Relaxed point defects in HgZn3O4 (Pmn21)

Each is one defect in a periodic cell, named by the atoms that it adds and removes. Nearby atoms may have rearranged, and its site needn't be the most stable one. Unless it was free, the lattice is the bulk crystal's, which may come from another functional.

Cu in place of one Zn atom (CuHg8O32Zn23, charge +1, atomic moments summing to 1.9 μB), relaxed in r2SCAN:
64
Lattice="6.6775 5.7771 -5.4115 6.6775 -5.7771 -5.4115 -6.6775 5.7771 -5.4115" pbc="T T T"
O 5.17 3.73 -14.29
O 8.183 3.729 -14.29
Zn 6.676 4.738 -13.535
Hg 3.343 4.832 -13.52
O 1.822 2.029 -11.603
O 4.847 2.026 -11.587
O 8.506 2.025 -11.587
O 6.677 4.582 -11.568
O 1.821 7.793 -11.577
O 3.335 4.874 -11.22
Zn 1.668 3.844 -10.885
Zn 3.331 1.033 -10.843
Hg 6.676 1.001 -10.791
Zn 10.022 1.033 -10.842
Zn 4.998 3.84 -10.835
Zn 8.356 3.839 -10.835
Hg -0.001 6.733 -10.811
Zn 3.352 6.817 -10.84
Zn 1.681 9.613 -10.838
O 5.161 -2.018 -8.894
O 8.192 -2.018 -8.894
O 3.324 1.208 -8.87
O 10.03 1.206 -8.87
O -1.435 3.755 -8.912
O 1.431 3.757 -8.911
O 5.155 3.753 -8.873
O 8.199 3.753 -8.873
O 3.331 6.95 -8.868
O -0.001 0.894 -8.535
O 6.677 0.912 -8.521
O 0 6.613 -8.462
Zn 6.676 -1.024 -8.138
Hg 3.332 -0.944 -8.11
Zn -1.647 1.926 -8.143
Zn 1.646 1.926 -8.144
Zn 5.015 1.934 -8.125
Zn 8.339 1.933 -8.125
Cu -0.003 4.72 -8.112
Zn 6.677 4.743 -8.12
Hg 3.332 4.815 -8.127
Zn -1.67 7.705 -8.125
Zn 1.669 7.705 -8.125
O 4.853 -3.749 -6.192
O 6.676 -1.166 -6.172
O -1.818 2.046 -6.192
O 1.816 2.047 -6.193
O 4.854 2.016 -6.166
O -0.001 4.631 -6.18
O 6.677 4.577 -6.156
O 3.34 -0.902 -5.81
O -3.339 4.875 -5.837
O 3.338 4.875 -5.837
Zn 5.005 -1.933 -5.475
Hg 6.676 -4.839 -5.43
Hg -0.001 0.94 -5.405
Zn 3.324 1.04 -5.428
Zn 4.995 3.836 -5.427
Zn -1.683 3.854 -5.432
Zn 1.681 3.854 -5.432
O 3.344 1.173 -3.456
O -0.001 0.901 -3.121
Hg 3.342 -0.962 -2.714
Zn -1.662 1.935 -2.74
Zn 1.659 1.935 -2.74

Cu in place of one Zn atom (CuHg8O32Zn23, charge -3), loosely relaxed in r2SCAN:
64
Lattice="6.6775 5.7771 -5.4115 6.6775 -5.7771 -5.4115 -6.6775 5.7771 -5.4115" pbc="T T T"
O 5.212 3.738 -14.307
O 8.214 3.722 -14.282
Zn 6.71 4.741 -13.527
O 1.852 2.02 -11.67
O 4.849 2.046 -11.577
O 8.56 2.025 -11.576
O 6.705 4.522 -11.565
O 1.842 7.81 -11.57
O 3.376 4.885 -11.267
Zn 1.694 3.866 -11.024
Hg 6.699 0.94 -10.864
Zn 10.064 1.021 -10.823
Zn 3.336 1.067 -10.804
Zn 8.385 3.833 -10.814
Zn 5.012 3.854 -10.823
Hg 0.029 6.678 -10.756
Zn 3.334 6.793 -10.79
Zn 1.682 9.625 -10.829
Hg 0.129 1.03 -10.603
O 1.362 3.856 -9.13
O 5.11 -2.055 -8.869
O 8.158 -2.029 -8.897
O 10.009 1.22 -8.858
O 3.372 1.277 -8.867
O -1.554 3.741 -8.892
O 5.204 3.78 -8.874
O 8.172 3.751 -8.86
O 3.352 6.885 -8.821
O 6.699 0.905 -8.541
O -0.035 0.886 -8.413
O 0.005 6.687 -8.436
Zn 6.628 -1.029 -8.189
Hg 10.031 -0.956 -8.18
Hg 3.296 -0.804 -8.131
Zn -1.659 1.936 -8.115
Zn 8.336 1.939 -8.115
Zn 5.06 1.956 -8.145
Zn -0.047 4.731 -8.126
Hg 3.251 4.692 -8.097
Zn 6.684 4.786 -8.088
Hg -3.353 4.852 -8.081
Zn -1.651 7.73 -8.117
Zn 1.696 7.696 -8.123
Cu 1.823 2.42 -7.958
O 4.915 -3.801 -6.16
O 6.643 -1.199 -6.238
O -1.871 2.04 -6.157
O 4.903 2.034 -6.182
O -0.005 4.538 -6.16
O 1.887 1.968 -6.085
O 6.707 4.644 -6.129
O 3.365 -0.935 -5.802
O -3.341 4.901 -5.771
O 3.36 4.865 -5.75
Hg 0.002 0.937 -5.514
Zn 5.015 -1.974 -5.446
Zn 3.424 0.994 -5.421
Zn -1.699 3.842 -5.408
Zn 1.696 3.815 -5.44
Zn 5.043 3.851 -5.444
O 3.368 1.215 -3.46
O -0.005 0.904 -3.156
Zn 1.643 1.912 -2.793
Zn -1.652 1.904 -2.707

Cu in place of one Zn atom (CuHg8O32Zn23, charge +3, atomic moments summing to 1.9 μB), relaxed in r2SCAN:
64
Lattice="6.6775 5.7771 -5.4115 6.6775 -5.7771 -5.4115 -6.6775 5.7771 -5.4115" pbc="T T T"
O 5.17 3.76 -14.279
O 8.177 3.773 -14.281
Zn 6.668 4.752 -13.523
O 1.83 2.024 -11.579
O 4.85 2.028 -11.589
O 8.506 2.03 -11.583
O 6.681 4.603 -11.561
O 1.83 7.813 -11.591
O 3.329 4.87 -11.203
Hg 6.683 0.949 -10.829
Zn 3.345 1.039 -10.839
Zn 10.002 1.019 -10.828
Zn 1.681 3.832 -10.833
Zn 5.005 3.843 -10.842
Zn 8.36 3.845 -10.834
Zn 3.332 6.811 -10.841
Zn 1.68 9.618 -10.835
O 5.168 -2.018 -8.868
O 10.014 1.17 -8.858
O -1.512 3.757 -8.875
O 5.171 3.753 -8.878
O 8.19 3.756 -8.872
O 3.326 6.978 -8.864
O 3.32 1.241 -8.837
O 1.514 3.674 -8.838
O 0.007 0.936 -8.499
O 6.675 0.895 -8.523
O 0.008 6.665 -8.527
Cu 1.645 1.885 -8.173
Hg 3.345 -0.971 -8.121
Zn 6.692 -1.038 -8.119
Hg 9.993 -0.971 -8.107
Zn -1.687 1.948 -8.136
Zn 5.042 1.948 -8.127
Zn 8.336 1.933 -8.143
Zn -0.002 4.739 -8.123
Zn 6.68 4.74 -8.115
Hg -3.344 4.834 -8.105
Hg 3.367 4.856 -8.129
Zn -1.659 7.705 -8.147
Zn 1.648 7.725 -8.133
O 1.823 2.015 -6.291
O 4.832 -3.749 -6.162
O -1.832 2.03 -6.173
O 4.847 2.036 -6.174
O -0.004 4.581 -6.161
O 6.686 -1.202 -6.14
O 6.676 4.595 -6.141
O 3.333 -0.893 -5.836
O -3.338 4.889 -5.791
O 3.33 4.864 -5.838
Hg 6.66 -4.825 -5.464
Zn 1.675 3.843 -5.46
Zn 4.989 -1.925 -5.425
Hg -0.033 0.952 -5.377
Zn 3.343 1.033 -5.446
Hg 6.68 0.959 -5.427
Zn -1.68 3.844 -5.423
Zn 4.991 3.848 -5.421
O 3.333 1.202 -3.483
O 1.501 3.732 -3.504
O -0.006 0.905 -3.106
Zn -1.67 1.94 -2.716
Zn 1.663 1.93 -2.724

Cu in place of one Zn atom (CuHg8O32Zn23, atomic moments summing to 1 μB), relaxed in r2SCAN:
64
Lattice="6.6775 5.7771 -5.4115 6.6775 -5.7771 -5.4115 -6.6775 5.7771 -5.4115" pbc="T T T"
O 5.176 3.762 -14.287
O 8.187 3.78 -14.277
Zn 6.668 4.762 -13.503
O 1.832 2.006 -11.615
O 4.877 2.034 -11.592
O 8.501 2.03 -11.577
O 1.819 7.81 -11.577
O 6.681 4.597 -11.549
O 3.334 4.869 -11.238
Zn 1.676 3.826 -10.891
Hg 6.69 0.92 -10.829
Hg 0.009 0.968 -10.787
Zn 10.01 1.016 -10.837
Zn 3.36 1.062 -10.833
Zn 5.004 3.847 -10.831
Zn 8.359 3.845 -10.827
Hg 0.011 6.7 -10.803
Zn 3.322 6.8 -10.81
Zn 1.677 9.623 -10.829
O 5.139 -2.015 -8.872
O 9.989 1.182 -8.868
O 3.386 1.276 -8.857
O 1.48 3.665 -8.943
O -1.545 3.769 -8.884
O 5.166 3.787 -8.872
O 8.188 3.77 -8.867
O 3.324 6.948 -8.843
O -0.066 0.942 -8.475
O 6.686 0.903 -8.532
O 0.019 6.658 -8.513
Cu 1.653 1.825 -8.23
Zn 6.676 -1.036 -8.144
Hg 10.004 -0.96 -8.123
Hg 3.331 -0.894 -8.11
Zn -1.726 1.971 -8.115
Zn 5.071 1.979 -8.114
Zn 8.329 1.951 -8.125
Zn 0.005 4.706 -8.143
Hg 3.269 4.781 -8.132
Zn 6.675 4.774 -8.11
Hg -3.353 4.854 -8.08
Zn -1.639 7.716 -8.139
Zn 1.659 7.735 -8.121
O 4.851 -3.767 -6.168
O 6.668 -1.2 -6.178
O -1.857 2.031 -6.158
O 1.842 1.966 -6.216
O 4.88 2.027 -6.162
O 0.001 4.561 -6.176
O 6.682 4.61 -6.142
O 3.343 -0.907 -5.827
O -3.34 4.898 -5.786
O 3.336 4.858 -5.836
Zn 1.687 3.789 -5.476
Zn 4.99 -1.948 -5.432
Hg -0.001 0.981 -5.415
Zn 3.358 1.028 -5.424
Zn -1.685 3.844 -5.42
Zn 5.004 3.846 -5.423
O 3.355 1.201 -3.458
O 1.505 3.747 -3.51
O -0.009 0.922 -3.118
Zn 1.66 1.936 -2.75
Zn -1.674 1.936 -2.717

Cu in place of one Zn atom (CuHg8O32Zn23, charge +2, atomic moments summing to 0.9 μB), relaxed in r2SCAN:
64
Lattice="6.6775 5.7771 -5.4115 6.6775 -5.7771 -5.4115 -6.6775 5.7771 -5.4115" pbc="T T T"
O 5.11 3.762 -14.332
O 8.191 3.778 -14.323
Zn 6.633 4.704 -13.577
Hg 3.36 4.9 -13.529
O 1.853 1.972 -11.712
O 4.909 2.027 -11.621
O 8.507 2.06 -11.604
O 6.704 4.603 -11.612
O 1.824 7.819 -11.597
O 3.356 4.864 -11.163
Zn 1.776 3.776 -11.098
Zn 3.376 1.019 -10.985
Zn 10.016 1.041 -10.861
Zn 5.042 3.826 -10.857
Zn 1.663 9.638 -10.871
Zn 8.376 3.866 -10.848
Zn 3.303 6.818 -10.815
Hg 6.735 1.031 -10.741
O 3.339 1.495 -9.015
O 9.951 1.222 -8.893
O 2.316 2.561 -8.855
O -1.43 3.767 -8.871
O 5.206 3.803 -8.909
O 8.177 3.781 -8.897
O 5.106 -1.982 -8.816
O 8.188 -1.967 -8.83
O 3.302 6.896 -8.841
O -0.191 0.851 -8.612
O 0.016 6.723 -8.557
O 6.637 0.898 -8.483
Hg 3.305 4.756 -8.179
Zn -1.668 7.752 -8.162
Hg 3.26 -0.952 -8.066
Zn 6.651 -1.035 -8.066
Zn -1.768 1.972 -8.128
Zn 5.083 2.038 -8.108
Zn 8.296 1.966 -8.134
Zn 6.682 4.79 -8.099
Zn 1.664 7.741 -8.137
Zn -0.285 4.954 -7.952
Cu 1.13 1.706 -7.63
O 4.842 -3.723 -6.16
O -1.854 2.042 -6.163
O 4.848 2.057 -6.184
O 6.671 4.615 -6.155
O 6.742 -1.209 -6.078
O -0.011 4.612 -6.105
O 1.817 2.066 -5.971
O 3.315 4.901 -5.902
O 3.375 -0.872 -5.834
O -3.318 4.87 -5.787
Zn 4.978 3.889 -5.465
Hg 6.719 -4.768 -5.444
Zn 5.021 -1.929 -5.416
Zn 3.384 1.048 -5.395
Hg 6.67 0.973 -5.444
Zn -1.679 3.83 -5.359
Zn 1.689 3.929 -5.368
Hg -0.132 0.874 -5.312
O 3.365 1.147 -3.438
O -0.043 0.948 -3.097
Zn 1.66 1.941 -2.845
Hg 3.289 -0.972 -2.68
Zn -1.722 1.951 -2.692

As in place of one O atom (AsHg8O31Zn24, charge -1), loosely relaxed in r2SCAN:
64
Lattice="6.6775 5.7771 -5.4115 6.6775 -5.7771 -5.4115 -6.6775 5.7771 -5.4115" pbc="T T T"
Hg 3.509 4.902 -13.589
Zn 6.677 4.293 -13.446
O 1.849 2.078 -11.701
O 4.827 1.973 -11.587
O 8.527 1.973 -11.588
O 1.789 7.762 -11.586
O 6.676 4.409 -11.473
O 3.356 4.872 -11.288
Zn 1.702 3.852 -10.879
Zn 1.62 9.588 -10.863
Hg 6.677 0.966 -10.822
Zn 3.265 1.073 -10.821
Zn 10.089 1.072 -10.821
Zn 4.94 3.79 -10.828
Zn 8.412 3.789 -10.826
Zn 3.318 6.782 -10.837
Hg -0.004 6.711 -10.722
O 3.453 1.253 -8.877
O 9.895 1.251 -8.878
O 5.167 3.762 -8.885
O 8.186 3.761 -8.884
O -1.614 3.895 -8.907
O 1.609 3.895 -8.908
O 3.394 6.91 -8.885
O -1.558 9.308 -8.923
O 1.558 9.308 -8.923
O 5.128 -1.917 -8.83
O 8.225 -1.916 -8.831
O 6.674 0.897 -8.547
O -0.001 6.617 -8.459
As -0.008 0.802 -8.415
Hg 3.168 -0.874 -8.176
Zn 6.676 4.823 -8.221
Zn 6.677 -1.006 -8.078
Zn 5.098 1.961 -8.114
Zn 8.251 1.959 -8.113
Zn -1.905 2.141 -8.07
Zn 1.891 2.138 -8.076
Zn -0.002 4.663 -8.111
Zn -1.723 7.548 -8.115
Zn 1.721 7.547 -8.115
Hg -3.442 4.858 -7.99
Hg 3.437 4.855 -7.988
O 4.829 -3.7 -6.287
O 6.677 4.55 -6.276
O 4.884 1.987 -6.175
O 6.676 -1.178 -6.123
O -1.928 2.137 -6.094
O 1.923 2.136 -6.099
O -0.001 4.58 -6.144
O 3.319 -0.906 -5.875
O -3.398 4.901 -5.742
O 3.397 4.9 -5.741
Hg -0.002 0.928 -5.584
Hg 6.68 -4.79 -5.479
Zn 4.972 -1.926 -5.466
Zn 5.056 3.812 -5.452
Zn 3.354 1.005 -5.429
Zn -1.691 3.916 -5.356
Zn 1.689 3.914 -5.358
O 3.282 1.134 -3.477
O 0 0.963 -3.27
Zn -1.647 2.007 -2.819
Zn 1.646 2.007 -2.821

As in place of one O atom (AsHg8O31Zn24, charge +1), loosely relaxed in r2SCAN:
64
Lattice="6.6775 5.7771 -5.4115 6.6775 -5.7771 -5.4115 -6.6775 5.7771 -5.4115" pbc="T T T"
O 8.237 3.797 -14.292
Zn 6.631 4.562 -13.487
O 1.897 1.945 -11.745
O 8.599 2.059 -11.653
O 1.833 7.797 -11.561
O 4.834 2.027 -11.511
O 6.667 4.482 -11.523
Zn 1.724 3.901 -11.439
O 3.375 4.927 -11.438
Zn 10.101 1.058 -10.896
Hg 0.156 0.89 -10.756
Zn 3.33 1.011 -10.777
Zn 8.387 3.842 -10.83
Zn 4.916 3.872 -10.787
Zn 3.358 6.808 -10.83
Zn 1.672 9.606 -10.829
Hg 6.771 1.224 -10.747
As 1.044 3.393 -9.207
O 10.056 1.445 -8.933
O -0.827 3.742 -8.922
O 8.091 3.746 -8.885
O 3.411 6.946 -8.871
O -1.568 9.502 -8.937
O 8.247 -1.99 -8.835
O 3.33 1.075 -8.805
O 4.935 3.845 -8.818
O -0.104 0.689 -8.458
O 6.649 0.989 -8.536
O -0.02 6.896 -8.535
Zn 6.641 -0.964 -8.333
Hg 10.103 -0.725 -8.342
Zn 1.756 7.758 -8.198
Zn -1.585 1.946 -8.137
Zn 8.332 1.949 -8.088
Zn 4.955 1.99 -8.134
Zn 6.532 4.731 -8.125
Hg 2.895 4.82 -8.117
Hg 3.406 -1.058 -7.988
Zn -1.741 7.8 -8.05
Zn 1.64 1.534 -7.889
Zn -0.061 5.208 -7.723
O 6.625 -1.087 -6.38
O 4.847 2.021 -6.185
O -1.831 2.072 -6.22
O 6.686 4.576 -6.17
O 4.988 -3.763 -6.135
O 1.802 1.91 -5.997
O 0.002 4.674 -5.931
O -3.327 4.861 -5.847
O 3.336 4.898 -5.791
O 3.416 -0.959 -5.677
Zn 5.108 -1.935 -5.486
Zn 4.987 3.844 -5.489
Hg -0.154 0.845 -5.401
Hg 6.666 0.917 -5.406
Zn 3.417 0.998 -5.373
Zn -1.701 3.836 -5.403
Zn 1.708 3.795 -5.404
O -1.52 3.688 -3.475
O 3.403 1.111 -3.425
O 0.025 0.867 -3.146
Zn 1.667 1.909 -2.862
Zn -1.608 1.883 -2.684
Hg 3.085 -0.916 -2.635

As in place of one O atom (AsHg8O31Zn24, charge +3), loosely relaxed in r2SCAN:
64
Lattice="6.6775 5.7771 -5.4115 6.6775 -5.7771 -5.4115 -6.6775 5.7771 -5.4115" pbc="T T T"
O 8.247 3.773 -14.295
Hg 3.798 5.205 -13.881
Zn 6.708 4.649 -13.504
Zn 2.041 3.911 -12.038
O 1.888 1.996 -11.725
O 8.571 2.084 -11.62
O 1.828 7.793 -11.56
O 4.828 2.058 -11.506
O 6.674 4.547 -11.545
O 3.482 4.998 -11.497
Zn 10.066 1.034 -10.965
Hg 0.081 0.858 -10.836
Zn 3.315 1.058 -10.784
Zn 4.946 3.9 -10.786
Zn 8.358 3.871 -10.824
Zn 3.344 6.82 -10.784
Zn 1.696 9.612 -10.827
Hg 6.734 1.279 -10.728
Hg -0.015 6.869 -10.739
As 0.672 3.384 -9.678
O 10.047 1.48 -8.953
O -1.468 9.465 -8.965
O 8.085 3.75 -8.879
O -0.931 3.776 -8.867
O 5.187 -2.078 -8.796
O 3.284 1.174 -8.815
O 4.902 3.829 -8.819
O 3.365 6.866 -8.832
O 8.327 -1.959 -8.637
Zn 6.685 -0.947 -8.534
O -0.006 6.81 -8.47
O -0.018 0.84 -8.423
O 6.647 0.945 -8.436
Hg 2.743 4.619 -8.307
Zn 6.495 4.712 -8.152
Zn 1.748 7.736 -8.166
Hg 3.384 -1.003 -8.065
Zn -1.613 2.001 -8.07
Zn 4.959 1.991 -8.14
Zn 8.329 1.954 -8.086
Zn -1.705 7.759 -8.041
Zn 1.698 1.506 -7.818
Zn 0.074 5.125 -7.628
O 4.849 1.986 -6.186
O -1.856 2.119 -6.167
O 6.707 4.58 -6.181
O 4.95 -3.707 -6.13
O 1.783 2.024 -5.987
O 3.36 4.89 -5.875
O 0.047 4.689 -5.794
O -3.312 4.897 -5.8
O 3.345 -0.868 -5.738
O 6.957 -1.332 -5.647
Zn 4.99 3.836 -5.552
Zn 4.875 -1.929 -5.442
Hg -0.176 0.878 -5.392
Zn 3.373 1.059 -5.339
Zn -1.702 3.864 -5.35
Zn 1.795 3.864 -5.299
O 3.398 1.12 -3.401
O -0.018 0.858 -3.128
Zn 1.638 1.812 -2.864
Zn -1.671 1.848 -2.684
Hg 3.05 -0.912 -2.579

As in place of one O atom (AsHg8O31Zn24, atomic moments summing to 0.8 μB), loosely relaxed in r2SCAN:
64
Lattice="6.6775 5.7771 -5.4115 6.6775 -5.7771 -5.4115 -6.6775 5.7771 -5.4115" pbc="T T T"
Hg 3.43 4.891 -13.567
Zn 6.673 4.214 -13.401
O 1.821 2.043 -11.671
O 4.839 2.006 -11.605
O 8.515 2.006 -11.605
O 1.79 7.782 -11.592
O 6.677 4.457 -11.497
O 3.334 4.87 -11.271
Zn 1.686 3.827 -10.872
Zn 1.639 9.606 -10.878
Hg 0.001 0.946 -10.819
Hg 6.677 0.963 -10.831
Zn 3.291 1.067 -10.846
Zn 10.062 1.068 -10.846
Zn 4.938 3.812 -10.825
Zn 8.414 3.812 -10.824
Hg -0.003 6.704 -10.765
Zn 3.297 6.783 -10.826
O 3.483 1.231 -8.901
O 9.864 1.23 -8.901
O -1.575 3.827 -8.896
O 1.576 3.833 -8.899
O 5.168 3.771 -8.889
O 8.185 3.771 -8.888
O 3.376 6.925 -8.876
O -1.555 9.376 -8.924
O 1.55 9.382 -8.922
O 5.141 -1.953 -8.84
O 8.213 -1.952 -8.844
O 6.675 0.884 -8.558
O -0.001 6.641 -8.488
As -0.011 0.831 -8.389
Hg 3.247 -0.884 -8.153
Zn 6.676 4.819 -8.206
Zn 6.678 -1.02 -8.085
Zn 5.114 1.967 -8.122
Zn 8.234 1.966 -8.12
Zn 1.978 2.118 -8.063
Zn 0 4.694 -8.114
Zn -1.715 7.584 -8.131
Zn 1.711 7.587 -8.132
Zn -2.001 2.125 -8.048
Hg -3.416 4.858 -8.027
Hg 3.413 4.857 -8.026
O 4.856 -3.735 -6.256
O 6.677 4.575 -6.26
O 4.885 2.006 -6.182
O -0.001 4.581 -6.152
O 6.676 -1.184 -6.128
O -1.938 2.126 -6.097
O 1.935 2.126 -6.106
O 3.342 -0.909 -5.858
O -3.381 4.899 -5.772
O 3.381 4.899 -5.771
Zn 4.99 -1.951 -5.459
Hg 0.001 0.988 -5.525
Zn 5.038 3.829 -5.467
Zn 3.375 1.007 -5.419
Zn -1.687 3.915 -5.366
Zn 1.687 3.913 -5.37
O 3.298 1.146 -3.468
O -0.001 0.953 -3.261
Zn -1.646 1.984 -2.787
Zn 1.644 1.985 -2.789

As in place of one O atom (AsHg8O31Zn24, charge +2, atomic moments summing to 0.7 μB), loosely relaxed in r2SCAN:
64
Lattice="6.6775 5.7771 -5.4115 6.6775 -5.7771 -5.4115 -6.6775 5.7771 -5.4115" pbc="T T T"
O 8.237 3.8 -14.29
Zn 6.65 4.612 -13.498
O 1.909 1.936 -11.752
Zn 1.798 3.878 -11.661
O 8.571 2.058 -11.645
O 1.843 7.8 -11.564
O 4.852 2.03 -11.525
O 6.672 4.518 -11.537
O 3.383 4.924 -11.428
Zn 10.076 1.048 -10.915
Hg 0.12 0.879 -10.822
Zn 3.351 1.019 -10.789
Zn 8.378 3.843 -10.831
Zn 4.936 3.869 -10.795
Zn 3.343 6.799 -10.805
Zn 1.678 9.608 -10.826
Hg 6.764 1.204 -10.715
As 0.972 3.357 -9.301
O 5.163 -2.089 -8.851
O 10.054 1.45 -8.942
O -0.794 3.739 -8.912
O 8.085 3.753 -8.887
O -1.538 9.516 -8.941
O 8.271 -1.977 -8.758
O 3.31 1.119 -8.816
O 4.92 3.841 -8.828
O 3.379 6.886 -8.844
O -0.053 0.772 -8.453
O 6.644 0.973 -8.5
O -0.011 6.867 -8.546
Hg 10.175 -0.691 -8.361
Zn 6.635 -0.969 -8.271
Hg 2.825 4.726 -8.173
Zn 1.746 7.756 -8.189
Zn -1.611 1.954 -8.108
Zn 4.957 1.999 -8.137
Zn 8.328 1.959 -8.089
Zn 6.511 4.719 -8.133
Zn -1.716 7.793 -8.065
Hg 3.398 -1.05 -8.004
Zn 1.683 1.469 -7.841
Zn -0.023 5.208 -7.692
O 6.682 -1.12 -6.28
O 4.839 2.023 -6.189
O -1.844 2.07 -6.196
O 6.69 4.575 -6.172
O 4.963 -3.753 -6.135
O 1.798 1.951 -5.997
O 0.012 4.654 -5.911
O -3.316 4.866 -5.828
O 3.331 4.892 -5.842
O 3.404 -0.942 -5.695
Zn 5.071 -1.929 -5.496
Zn 4.982 3.849 -5.499
Hg -0.163 0.855 -5.38
Zn 3.413 1.008 -5.366
Hg 6.664 0.968 -5.421
Zn -1.697 3.832 -5.375
Zn 1.722 3.823 -5.35
O 3.41 1.11 -3.423
O 0.009 0.865 -3.131
Zn 1.665 1.877 -2.884
Zn -1.643 1.863 -2.688
Hg 3.047 -0.9 -2.603
